Relaxed structures from a DFT study of the asymmetric 41.0° grain boundary (1 -11 7)/(3 -3 1) (Σ57) in bcc Mo

They can include metastable forms and reference structures, such as a clean host or a free molecule. Learned potentials proposed many of the starting structures, and made any amorphous part.

A form of the boundary (Mo254), relaxed in r2SCAN:
254
Lattice="11.7891 0 -0.012 4.2104 11.0116 0.0037 -4.1942 -4.1826 31.1505" pbc="T T T"
Mo 11.786 9.013 0.067
Mo 3.368 5.021 0.186
Mo 6.73 1.023 0.307
Mo 14.314 8.039 0.428
Mo 5.884 4.051 0.535
Mo 9.254 0.061 0.659
Mo 5.064 7.083 0.796
Mo 8.41 3.082 0.893
Mo 4.211 10.112 1.029
Mo 7.581 6.122 1.142
Mo 10.934 2.125 1.243
Mo 6.746 9.146 1.401
Mo 10.097 5.155 1.503
Mo 1.68 1.164 1.607
Mo 9.27 8.18 1.764
Mo 12.614 4.193 1.864
Mo 4.214 0.195 1.985
Mo 11.797 7.221 2.125
Mo 3.367 3.231 2.23
Mo 10.942 10.232 2.35
Mo 2.519 6.244 2.478
Mo 5.892 2.244 2.591
Mo 13.458 9.25 2.708
Mo 5.045 5.261 2.82
Mo 8.414 1.265 2.938
Mo 4.228 8.288 3.065
Mo 7.57 4.295 3.161
Mo 10.935 0.321 3.282
Mo 10.065 3.353 3.549
Mo 6.764 7.399 3.457
Mo 5.89 10.385 3.688
Mo 0.797 2.41 3.847
Mo 9.251 6.404 3.796
Mo 11.783 5.392 4.14
Mo 8.445 9.431 4.065
Mo 3.362 1.45 4.196
Mo 10.956 8.467 4.415
Mo 2.512 4.499 4.508
Mo 5.901 0.371 4.683
Mo 13.514 7.383 4.876
Mo 8.377 -0.603 5.019
Mo 5.02 3.391 5.001
Mo 4.25 6.444 5.098
Mo 7.491 2.412 5.2
Mo 3.351 9.415 5.221
Mo 6.772 5.486 5.263
Mo 10.145 1.485 5.53
Mo 5.959 8.693 5.829
Mo 0.88 0.702 5.881
Mo 9.187 4.705 5.884
Mo 3.517 -0.041 6.226
Mo 11.581 3.694 6.239
Mo 11.006 6.718 6.249
Mo 8.525 7.791 6.229
Mo 2.329 2.791 6.375
Mo 8.887 2.729 7.444
Mo 6.223 6.501 7.383
Mo -0.44 -0.793 7.47
Mo 8.815 0.07 7.527
Mo 6.372 3.802 7.512
Mo 3.672 7.463 7.454
Mo 12.937 8.338 7.514
Mo 6.311 0.996 7.564
Mo 3.817 4.682 7.6
Mo 13.123 5.572 7.946
Mo 10.45 9.326 7.873
Mo 3.973 1.951 8.192
Mo 3.828 -0.805 8.607
Mo 10.451 6.606 8.618
Mo 1.287 2.947 8.652
Mo 1.365 0.273 8.889
Mo 10.564 3.954 8.911
Mo 7.977 7.587 8.934
Mo 10.567 1.265 9.305
Mo 8.006 4.911 9.283
Mo 5.452 8.606 9.292
Mo 7.97 2.157 9.715
Mo 5.408 5.853 9.691
Mo 2.892 9.509 9.699
Mo 7.946 -0.561 9.903
Mo 2.889 6.793 9.896
Mo 5.485 3.142 9.953
Mo 12.181 7.778 10.233
Mo 5.485 0.41 10.307
Mo 2.95 4.116 10.297
Mo 2.976 1.393 10.721
Mo 12.218 5.086 10.677
Mo 9.693 8.742 10.685
Mo 2.948 -1.307 11.083
Mo 0.432 2.371 11.073
Mo 9.678 6.042 11.065
Mo 0.428 -0.323 11.431
Mo 9.69 3.351 11.447
Mo 7.15 7.013 11.444
Mo 9.681 0.629 11.804
Mo 7.148 4.306 11.798
Mo 4.612 7.978 11.793
Mo 7.151 1.586 12.138
Mo 4.621 5.272 12.134
Mo 13.878 8.931 12.122
Mo 7.154 -1.121 12.472
Mo 4.628 2.561 12.491
Mo 2.09 6.236 12.465
Mo 11.365 7.195 12.848
Mo 4.635 -0.153 12.864
Mo 2.105 3.532 12.863
Mo 2.104 0.824 13.24
Mo 11.366 4.494 13.231
Mo 8.839 8.16 13.236
Mo -0.421 1.787 13.585
Mo 8.833 5.458 13.587
Mo 6.307 9.132 13.584
Mo -0.437 -0.923 13.957
Mo 8.831 2.747 13.96
Mo 6.297 6.424 13.955
Mo 8.836 0.039 14.314
Mo 6.305 3.715 14.318
Mo 3.774 7.389 14.31
Mo 6.311 1.006 14.665
Mo 3.775 4.687 14.662
Mo 13.039 8.352 14.659
Mo 6.312 -1.698 15.021
Mo 3.784 1.975 15.026
Mo 1.253 5.65 15.018
Mo 3.786 -0.729 15.396
Mo 1.257 2.946 15.398
Mo 10.519 6.613 15.393
Mo 1.254 0.239 15.756
Mo 10.517 3.906 15.752
Mo 7.988 7.581 15.753
Mo 10.521 1.201 16.131
Mo 7.99 4.877 16.124
Mo 5.462 8.549 16.128
Mo -1.266 -1.5 16.49
Mo 7.999 2.165 16.487
Mo 5.462 5.846 16.484
Mo 8 -0.537 16.839
Mo 5.469 3.137 16.831
Mo 2.938 6.812 16.835
Mo 5.477 0.428 17.195
Mo 2.943 4.104 17.189
Mo 12.211 7.774 17.192
Mo 5.466 -2.28 17.565
Mo 2.94 1.393 17.562
Mo 12.195 5.065 17.564
Mo 2.935 -1.309 17.913
Mo 0.408 2.357 17.918
Mo 9.67 6.028 17.909
Mo 0.409 -0.343 18.302
Mo 9.669 3.319 18.287
Mo 7.139 7.004 18.285
Mo 9.684 0.615 18.684
Mo 7.146 4.291 18.659
Mo 4.62 7.972 18.677
Mo -2.104 -2.08 19.027
Mo 7.153 1.579 19.015
Mo 4.622 5.265 19.011
Mo 2.093 6.222 19.346
Mo 7.161 -1.127 19.356
Mo 4.625 2.546 19.352
Mo 4.624 -0.161 19.705
Mo 2.083 3.5 19.702
Mo 11.346 7.175 19.718
Mo 2.096 0.81 20.084
Mo 11.341 4.48 20.077
Mo 8.826 8.159 20.067
Mo 8.798 5.459 20.428
Mo 2.081 -1.891 20.464
Mo -0.445 1.765 20.472
Mo 6.289 6.442 20.842
Mo -0.408 -0.926 20.916
Mo 8.823 2.736 20.852
Mo 6.288 3.71 21.197
Mo 3.827 7.412 21.246
Mo 8.884 0.058 21.253
Mo 3.804 4.694 21.434
Mo 8.882 -2.657 21.451
Mo 6.365 0.998 21.458
Mo 1.207 5.587 21.844
Mo 6.322 -1.755 21.857
Mo 3.768 1.941 21.867
Mo 3.797 -0.735 22.215
Mo 1.21 2.898 22.239
Mo 10.409 6.578 22.26
Mo 1.323 0.246 22.531
Mo 10.486 3.905 22.497
Mo 7.945 7.656 22.542
Mo 7.801 4.9 22.958
Mo -1.349 1.279 23.203
Mo 1.324 -2.475 23.277
Mo 7.956 2.17 23.55
Mo -1.163 -1.486 23.635
Mo 5.401 3.049 23.637
Mo 5.463 5.856 23.586
Mo 2.959 6.782 23.622
Mo 8.102 -0.612 23.695
Mo 2.887 4.122 23.705
Mo 12.213 7.644 23.679
Mo 5.551 0.351 23.766
Mo 9.445 4.061 24.774
Mo 3.248 -0.94 24.92
Mo 0.768 0.134 24.9
Mo 0.193 3.157 24.911
Mo 8.257 6.893 24.923
Mo 5.814 -1.842 25.32
Mo 2.587 2.146 25.265
Mo 10.894 6.15 25.268
Mo 1.629 5.367 25.619
Mo 8.423 -2.564 25.929
Mo 5.002 1.366 25.886
Mo 4.283 4.44 25.949
Mo 7.524 0.408 26.051
Mo 6.754 3.46 26.148
Mo 3.397 7.455 26.13
Mo -1.741 -0.531 26.273
Mo 5.872 6.481 26.467
Mo 9.261 2.352 26.641
Mo 0.817 -1.616 26.735
Mo -0.01 1.459 27.009
Mo 8.412 5.401 26.954
Mo 3.328 -2.58 27.085
Mo 10.977 4.442 27.303
Mo 2.523 0.448 27.353
Mo 5.883 -3.533 27.461
Mo 1.709 3.499 27.6
Mo 5.009 -0.547 27.693
Mo 0.838 6.531 27.867
Mo 4.204 2.557 27.988
Mo 7.546 -1.436 28.084
Mo 3.359 5.587 28.211
Mo 6.729 1.591 28.329
Mo -1.684 -2.398 28.442
Mo 5.882 4.608 28.558
Mo 9.255 0.608 28.672
Mo 0.831 -3.38 28.799
Mo 8.406 3.62 28.919
Mo -0.023 -0.37 29.024
Mo 7.56 6.657 29.165
Mo -0.84 2.659 29.285
Mo 2.504 -1.328 29.385
Mo 10.093 5.688 29.542
Mo 1.676 1.697 29.646
Mo 5.027 -2.295 29.748
Mo 0.839 4.727 29.906
Mo 4.192 0.73 30.007
Mo 7.562 -3.261 30.12
Mo 3.364 3.77 30.257
Mo 6.709 -0.231 30.353
Mo 2.52 6.79 30.49
Mo 5.889 2.8 30.614
Mo -2.541 -1.187 30.721
Mo 5.044 5.828 30.842
Mo 8.405 1.83 30.963
Mo -0.013 -2.162 31.082

A form of the boundary (Mo252), relaxed in r2SCAN:
252
Lattice="11.7891 0 0.0065 4.2104 11.0116 0.0063 -4.1187 -4.4356 30.9068" pbc="T T T"
Mo 11.807 9.021 0.087
Mo 3.358 5.021 0.181
Mo 6.731 1.022 0.3
Mo 5.875 4.048 0.527
Mo 14.333 8.046 0.454
Mo 9.268 0.06 0.673
Mo 5.059 7.092 0.806
Mo 8.414 3.078 0.88
Mo 7.579 6.126 1.137
Mo 4.212 10.112 1.052
Mo 10.937 2.115 1.238
Mo 6.731 9.153 1.41
Mo 10.105 5.156 1.491
Mo 1.66 1.154 1.611
Mo 9.271 8.184 1.755
Mo 12.615 4.189 1.851
Mo 4.199 0.196 1.977
Mo 11.811 7.226 2.118
Mo 3.348 3.228 2.214
Mo 10.942 10.236 2.347
Mo 2.534 6.252 2.486
Mo 5.869 2.241 2.563
Mo 5.04 5.268 2.799
Mo 13.499 9.256 2.776
Mo 8.407 1.262 2.92
Mo 7.576 4.29 3.123
Mo 4.233 8.324 3.156
Mo 10.934 0.289 3.348
Mo 6.764 7.402 3.442
Mo 10.071 3.357 3.523
Mo 5.857 10.382 3.733
Mo 0.781 2.388 3.848
Mo 9.26 6.401 3.774
Mo 8.435 9.425 4.045
Mo 11.804 5.395 4.106
Mo 3.334 1.437 4.191
Mo 10.956 8.47 4.38
Mo 2.514 4.512 4.486
Mo 5.887 0.365 4.672
Mo 5.01 3.391 4.949
Mo 13.58 7.432 4.885
Mo 8.376 -0.607 5.033
Mo 7.482 2.418 5.128
Mo 4.284 6.441 5.08
Mo 6.788 5.461 5.211
Mo 10.113 1.515 5.465
Mo 3.388 9.504 5.591
Mo 9.194 4.693 5.868
Mo 5.993 8.693 5.876
Mo 0.784 0.676 6.072
Mo 3.427 -0.106 6.194
Mo 11.586 3.712 6.217
Mo 11.058 6.713 6.171
Mo 8.549 7.772 6.183
Mo 2.325 2.753 6.285
Mo 6.272 6.406 7.333
Mo 8.951 -0.022 7.45
Mo 8.914 2.643 7.376
Mo 6.411 3.707 7.439
Mo 3.693 7.344 7.387
Mo 6.411 0.879 7.474
Mo 13 8.242 7.507
Mo 3.866 4.577 7.563
Mo 10.525 9.245 7.789
Mo 13.171 5.449 7.858
Mo 4.022 1.837 8.076
Mo 3.878 -0.927 8.514
Mo 1.332 2.769 8.548
Mo 10.507 6.46 8.523
Mo 1.355 0.062 8.655
Mo 10.62 3.82 8.838
Mo 8.053 7.462 8.848
Mo 10.682 1.053 9.091
Mo 5.487 8.495 9.15
Mo 8.058 4.788 9.198
Mo 3.013 9.419 9.422
Mo 8.03 2.029 9.629
Mo 5.464 5.73 9.613
Mo 8.027 -0.676 9.793
Mo 2.943 6.677 9.809
Mo 5.535 3.007 9.855
Mo 12.252 7.661 10.129
Mo 5.548 0.286 10.2
Mo 3.005 3.986 10.195
Mo 3.02 1.249 10.587
Mo 12.285 4.948 10.571
Mo 9.761 8.619 10.579
Mo 0.492 2.213 10.937
Mo 3 -1.431 10.957
Mo 9.746 5.916 10.967
Mo 0.479 -0.461 11.286
Mo 9.757 3.197 11.328
Mo 7.203 6.892 11.334
Mo 9.752 0.482 11.656
Mo 7.21 4.178 11.697
Mo 4.664 7.865 11.663
Mo 7.211 1.453 12.031
Mo 4.678 5.138 12.031
Mo 13.948 8.813 11.981
Mo 2.152 6.114 12.347
Mo 7.223 -1.249 12.355
Mo 4.688 2.427 12.381
Mo 4.688 -0.282 12.746
Mo 2.163 3.393 12.743
Mo 11.432 7.068 12.736
Mo 2.16 0.688 13.109
Mo 11.432 4.357 13.111
Mo 8.901 8.036 13.12
Mo -0.359 1.649 13.466
Mo 8.897 5.324 13.475
Mo 6.365 9.004 13.467
Mo -0.372 -1.052 13.828
Mo 8.9 2.611 13.837
Mo 6.359 6.299 13.837
Mo 8.899 -0.098 14.189
Mo 6.366 3.582 14.205
Mo 3.827 7.261 14.187
Mo 6.376 0.87 14.548
Mo 3.835 4.559 14.549
Mo 13.104 8.222 14.541
Mo 6.375 -1.831 14.905
Mo 3.845 1.844 14.907
Mo 1.312 5.518 14.904
Mo 3.848 -0.859 15.275
Mo 1.319 2.813 15.274
Mo 10.584 6.481 15.274
Mo 1.314 0.106 15.637
Mo 10.579 3.775 15.637
Mo 8.05 7.447 15.635
Mo 10.585 1.069 16.007
Mo 8.053 4.743 16.004
Mo 5.523 8.419 16.006
Mo -1.206 -1.635 16.369
Mo 8.063 2.028 16.362
Mo 5.522 5.717 16.363
Mo 8.071 -0.674 16.724
Mo 5.532 3.005 16.705
Mo 2.999 6.685 16.721
Mo 5.539 0.289 17.073
Mo 2.998 3.976 17.074
Mo 12.27 7.639 17.083
Mo 5.533 -2.416 17.443
Mo 3.001 1.263 17.435
Mo 12.257 4.938 17.445
Mo 2.997 -1.449 17.791
Mo 0.466 2.23 17.799
Mo 9.738 5.9 17.802
Mo 0.465 -0.481 18.174
Mo 9.735 3.194 18.168
Mo 7.21 6.869 18.165
Mo 7.21 4.16 18.529
Mo 9.746 0.473 18.564
Mo 4.674 7.836 18.556
Mo -2.05 -2.226 18.929
Mo 7.22 1.449 18.88
Mo 4.687 5.134 18.88
Mo 7.234 -1.278 19.248
Mo 4.688 2.409 19.214
Mo 2.146 6.105 19.255
Mo 4.695 -0.304 19.577
Mo 2.141 3.391 19.583
Mo 11.419 7.048 19.625
Mo 2.152 0.671 19.944
Mo 11.406 4.374 19.973
Mo 8.897 8.018 19.954
Mo 2.137 -2.031 20.332
Mo -0.387 1.64 20.339
Mo 8.878 5.338 20.324
Mo 8.893 2.601 20.716
Mo 6.35 6.301 20.711
Mo -0.354 -1.074 20.782
Mo 8.955 -0.09 21.101
Mo 6.363 3.58 21.056
Mo 3.871 7.263 21.118
Mo 6.434 0.857 21.297
Mo 3.868 4.559 21.282
Mo 8.885 -2.831 21.488
Mo 3.84 1.799 21.712
Mo 6.411 -1.908 21.761
Mo 1.216 5.534 21.82
Mo 3.845 -0.875 22.062
Mo 1.278 2.767 22.072
Mo 10.543 6.525 22.255
Mo 1.391 0.128 22.387
Mo 10.566 3.818 22.363
Mo 8.02 7.515 22.397
Mo 7.876 4.75 22.835
Mo 1.373 -2.658 23.121
Mo -1.273 1.138 23.053
Mo 8.032 2.01 23.347
Mo -1.102 -1.655 23.404
Mo 5.487 5.709 23.437
Mo 8.205 -0.757 23.524
Mo 5.487 2.88 23.472
Mo 2.983 3.944 23.534
Mo 2.947 6.61 23.461
Mo 5.626 0.181 23.578
Mo 9.573 3.834 24.626
Mo 3.349 -1.185 24.728
Mo 0.84 -0.126 24.74
Mo 0.312 2.875 24.694
Mo 8.471 6.693 24.716
Mo 11.114 5.911 24.838
Mo 5.905 -2.105 25.035
Mo 2.704 1.894 25.042
Mo 8.51 -2.917 25.32
Mo 1.785 5.072 25.445
Mo 5.11 1.126 25.7
Mo 7.614 0.146 25.831
Mo 4.416 4.169 25.783
Mo 3.522 7.194 25.878
Mo -1.682 -0.845 26.026
Mo 6.888 3.196 25.962
Mo 6.01 6.222 26.238
Mo 9.384 2.075 26.424
Mo 0.942 -1.883 26.531
Mo 8.564 5.15 26.719
Mo 0.094 1.192 26.805
Mo 3.463 -2.838 26.866
Mo 2.638 0.186 27.137
Mo 11.117 4.199 27.062
Mo 6.04 -3.795 27.177
Mo 1.827 3.23 27.388
Mo 5.134 -0.815 27.469
Mo 0.964 6.298 27.562
Mo 7.665 -1.737 27.754
Mo 4.322 2.297 27.788
Mo 3.491 5.325 27.991
Mo -1.601 -2.669 28.135
Mo 6.858 1.319 28.112
Mo 6.029 4.347 28.348
Mo 9.364 0.336 28.424
Mo 0.956 -3.649 28.564
Mo 8.55 3.359 28.697
Mo 0.087 -0.639 28.792
Mo 7.699 6.392 28.933
Mo -0.717 2.398 29.06
Mo 2.627 -1.597 29.156
Mo 10.238 5.433 29.3
Mo 1.793 1.431 29.42
Mo 5.167 -2.566 29.501
Mo 0.961 4.472 29.673
Mo 4.319 0.461 29.773
Mo 7.685 -3.525 29.858
Mo 3.484 3.509 30.031
Mo 6.839 -0.505 30.105
Mo 2.63 6.528 30.238
Mo 6.023 2.539 30.384
Mo -2.435 -1.459 30.456
Mo 5.167 5.565 30.611
Mo 8.54 1.566 30.73
Mo 0.091 -2.433 30.823

A form of the boundary (Mo273), relaxed in r2SCAN:
273
Lattice="11.7891 0 0.0036 4.2104 11.0116 -0.0084 -0.5858 1.9522 33.4404" pbc="T T T"
Mo 5.895 0 0
Mo 13.465 7.012 0.106
Mo 5.055 3.024 0.246
Mo 12.62 10.041 0.343
Mo 4.201 6.049 0.469
Mo 7.577 2.059 0.602
Mo 15.145 9.075 0.705
Mo 6.734 5.085 0.836
Mo 10.102 1.094 0.949
Mo 5.89 8.106 1.069
Mo 9.27 4.121 1.211
Mo 0.852 0.13 1.323
Mo 8.424 7.146 1.448
Mo 11.808 3.157 1.595
Mo 7.59 10.172 1.705
Mo 10.95 6.179 1.82
Mo 2.542 2.197 1.954
Mo 10.1 9.209 2.051
Mo 13.471 5.215 2.191
Mo 5.052 1.229 2.311
Mo 12.604 8.234 2.395
Mo 7.545 0.253 2.647
Mo 4.206 4.241 2.553
Mo 3.333 7.262 2.75
Mo 6.725 3.281 2.889
Mo 14.292 10.294 2.968
Mo 5.879 6.308 3.095
Mo 9.268 2.329 3.229
Mo 5.038 9.344 3.333
Mo 8.414 5.346 3.478
Mo 11.803 1.355 3.598
Mo 7.59 8.368 3.732
Mo 10.981 4.369 3.887
Mo 2.569 0.372 3.975
Mo 10.104 7.404 4.104
Mo 1.726 3.448 4.281
Mo 9.257 10.447 4.41
Mo 12.596 6.426 4.524
Mo 4.228 2.459 4.668
Mo 11.739 9.462 4.698
Mo 6.699 1.467 4.948
Mo 3.316 5.47 4.857
Mo 14.229 8.489 4.976
Mo 5.892 4.513 5.148
Mo 9.274 0.487 5.154
Mo 5.038 7.553 5.264
Mo 8.428 3.582 5.469
Mo 4.191 10.616 5.565
Mo 7.578 6.506 5.759
Mo 11.082 2.538 5.951
Mo 6.718 9.566 6.021
Mo 1.785 1.513 6.137
Mo 10.05 5.534 6.104
Mo 9.271 8.537 6.359
Mo 12.664 4.605 6.724
Mo 11.772 7.75 6.846
Mo 4.197 0.694 6.87
Mo 8.633 1.77 7.173
Mo 6.027 2.843 7.218
Mo 3.509 3.795 7.202
Mo 5.14 5.965 7.237
Mo 2.447 6.796 7.154
Mo 10.808 10.74 7.181
Mo 4.088 8.833 7.308
Mo 13.318 9.874 7.295
Mo 1.297 2.277 8.375
Mo 8.173 9.492 8.418
Mo 10.716 5.902 8.46
Mo 8.147 6.789 8.516
Mo 5.689 10.561 8.548
Mo 10.569 3.169 8.553
Mo 8.074 4.137 8.805
Mo 14.927 11.414 8.861
Mo 5.754 7.75 9.06
Mo 8.043 1.296 9.443
Mo 5.62 4.913 9.444
Mo 3.075 8.674 9.522
Mo 3.111 5.94 9.615
Mo 5.511 2.253 9.656
Mo 12.327 9.605 9.677
Mo 3.059 3.295 10.018
Mo 12.408 6.957 10.004
Mo 9.817 10.613 10.01
Mo 3.072 0.62 10.376
Mo 12.351 4.296 10.388
Mo 9.833 7.951 10.395
Mo 0.509 1.562 10.759
Mo 9.777 5.224 10.776
Mo 7.293 8.903 10.812
Mo 9.8 2.533 11.086
Mo 7.315 6.184 11.131
Mo 4.782 9.892 11.138
Mo 7.29 3.471 11.477
Mo 4.777 7.126 11.524
Mo 14.026 10.829 11.483
Mo 7.286 0.763 11.848
Mo 4.762 4.425 11.869
Mo 14.031 8.094 11.867
Mo 4.758 1.729 12.188
Mo 2.241 5.401 12.191
Mo 11.501 9.075 12.19
Mo 2.234 2.707 12.563
Mo 11.507 6.38 12.562
Mo 8.979 10.059 12.571
Mo 11.496 3.682 12.919
Mo 8.977 7.344 12.932
Mo 6.448 11.027 12.93
Mo 11.499 0.98 13.274
Mo 8.982 4.637 13.276
Mo 6.457 8.314 13.291
Mo 8.972 1.933 13.642
Mo 6.452 5.593 13.654
Mo 3.922 9.28 13.653
Mo 6.451 2.892 14.014
Mo 3.927 6.565 14.022
Mo 13.187 10.236 14.012
Mo 3.92 3.857 14.378
Mo 13.187 7.527 14.378
Mo 10.656 11.2 14.38
Mo 3.919 1.161 14.726
Mo 1.394 4.829 14.724
Mo 10.661 8.498 14.723
Mo 1.386 2.124 15.089
Mo 10.653 5.79 15.094
Mo 8.126 9.463 15.097
Mo 10.658 3.089 15.458
Mo 8.136 6.758 15.459
Mo 5.604 10.434 15.461
Mo 8.128 4.047 15.815
Mo 5.601 7.722 15.817
Mo 14.863 11.393 15.811
Mo 8.138 1.347 16.177
Mo 5.611 5.017 16.183
Mo 3.081 8.691 16.18
Mo 5.605 2.311 16.544
Mo 3.081 5.983 16.545
Mo 12.344 9.653 16.544
Mo 3.08 3.282 16.898
Mo 12.343 6.952 16.898
Mo 9.819 10.623 16.898
Mo 12.343 4.244 17.262
Mo 9.813 7.918 17.259
Mo 7.286 11.587 17.265
Mo 0.56 1.542 17.631
Mo 9.823 5.213 17.625
Mo 7.295 8.888 17.627
Mo 9.819 2.5 17.981
Mo 7.288 6.177 17.983
Mo 4.765 9.846 17.984
Mo 7.298 3.472 18.345
Mo 4.771 7.145 18.348
Mo 14.038 10.81 18.354
Mo 4.762 4.437 18.719
Mo 14.029 8.106 18.718
Mo 11.505 11.773 18.716
Mo 4.768 1.735 19.062
Mo 2.237 5.407 19.064
Mo 11.504 9.077 19.064
Mo 2.236 2.699 19.43
Mo 11.497 6.37 19.42
Mo 8.973 10.043 19.428
Mo 11.502 3.655 19.789
Mo 8.972 7.342 19.788
Mo 6.452 11.001 19.801
Mo 8.967 4.62 20.151
Mo 6.442 8.297 20.166
Mo 3.925 11.954 20.168
Mo 8.976 1.907 20.513
Mo 6.446 5.59 20.51
Mo 3.927 9.253 20.524
Mo 6.445 2.875 20.871
Mo 3.916 6.555 20.88
Mo 13.19 10.228 20.879
Mo 3.922 3.859 21.253
Mo 13.183 7.533 21.251
Mo 10.666 11.206 21.254
Mo 1.392 4.84 21.575
Mo 10.662 8.51 21.574
Mo 8.137 12.171 21.594
Mo 10.647 5.808 21.919
Mo 1.397 2.105 21.959
Mo 8.134 9.464 21.965
Mo 10.642 3.042 22.305
Mo 8.109 6.751 22.312
Mo 5.624 10.402 22.356
Mo 8.131 4.032 22.631
Mo 5.647 7.71 22.666
Mo 14.915 11.372 22.683
Mo 5.591 4.984 23.047
Mo 3.073 8.638 23.054
Mo 12.352 12.315 23.066
Mo 5.607 2.322 23.432
Mo 3.016 5.978 23.439
Mo 12.365 9.639 23.424
Mo 3.097 3.329 23.765
Mo 12.313 6.994 23.827
Mo 9.913 10.682 23.786
Mo 12.349 4.26 23.921
Mo 9.804 8.021 23.998
Mo 7.381 11.638 23.999
Mo 9.67 5.185 24.382
Mo 0.497 1.521 24.581
Mo 7.35 8.798 24.638
Mo 9.735 2.374 24.895
Mo 7.277 6.145 24.926
Mo 4.855 9.765 24.889
Mo 7.251 3.442 25.024
Mo 4.707 7.033 24.982
Mo 14.127 10.658 25.067
Mo 2.106 3.06 26.147
Mo 11.336 4.101 26.134
Mo 10.284 6.969 26.206
Mo 11.915 9.139 26.24
Mo 9.397 10.092 26.224
Mo 4.616 2.194 26.261
Mo 12.976 6.138 26.289
Mo 6.791 11.165 26.27
Mo 3.651 5.184 26.596
Mo 11.227 12.24 26.572
Mo 2.759 8.33 26.718
Mo 6.153 4.398 27.083
Mo 5.373 7.401 27.338
Mo 13.639 11.422 27.305
Mo 8.706 3.368 27.421
Mo 4.342 10.396 27.491
Mo 7.845 6.428 27.683
Mo 11.233 2.319 27.877
Mo 6.996 9.353 27.973
Mo 10.385 5.382 28.178
Mo 9.531 8.421 28.294
Mo 6.15 12.448 28.288
Mo 1.195 4.446 28.466
Mo 8.725 11.467 28.494
Mo 12.108 7.465 28.585
Mo 3.685 3.473 28.744
Mo 11.196 10.476 28.775
Mo 2.828 6.508 28.919
Mo 6.167 2.487 29.032
Mo 13.698 9.487 29.162
Mo 5.32 5.531 29.338
Mo 12.855 12.563 29.467
Mo 4.443 8.566 29.555
Mo 7.834 4.567 29.71
Mo 3.621 11.579 29.844
Mo 7.01 7.589 29.964
Mo 10.386 3.59 30.109
Mo 6.156 10.605 30.214
Mo 9.545 6.627 30.347
Mo 1.132 2.641 30.475
Mo 8.699 9.654 30.553
Mo 12.091 5.673 30.692
Mo 7.879 12.681 30.795
Mo 11.218 8.693 30.889
Mo 2.819 4.701 31.047
Mo 10.372 11.706 31.131
Mo 1.953 7.72 31.252
Mo 5.323 3.726 31.391
Mo 12.882 10.738 31.488
Mo 4.474 6.756 31.622
Mo 7.834 2.762 31.737
Mo 3.616 9.778 31.847
Mo 7 5.789 31.994
Mo 14.572 12.804 32.119
Mo 6.154 8.813 32.231
Mo 9.533 4.828 32.373
Mo 5.322 11.84 32.493
Mo 8.69 7.849 32.606
Mo 0.279 3.86 32.737
Mo 7.847 10.876 32.84
Mo 11.223 6.886 32.973
Mo 2.804 2.893 33.099
Mo 10.369 9.911 33.196
Mo 1.959 5.922 33.336
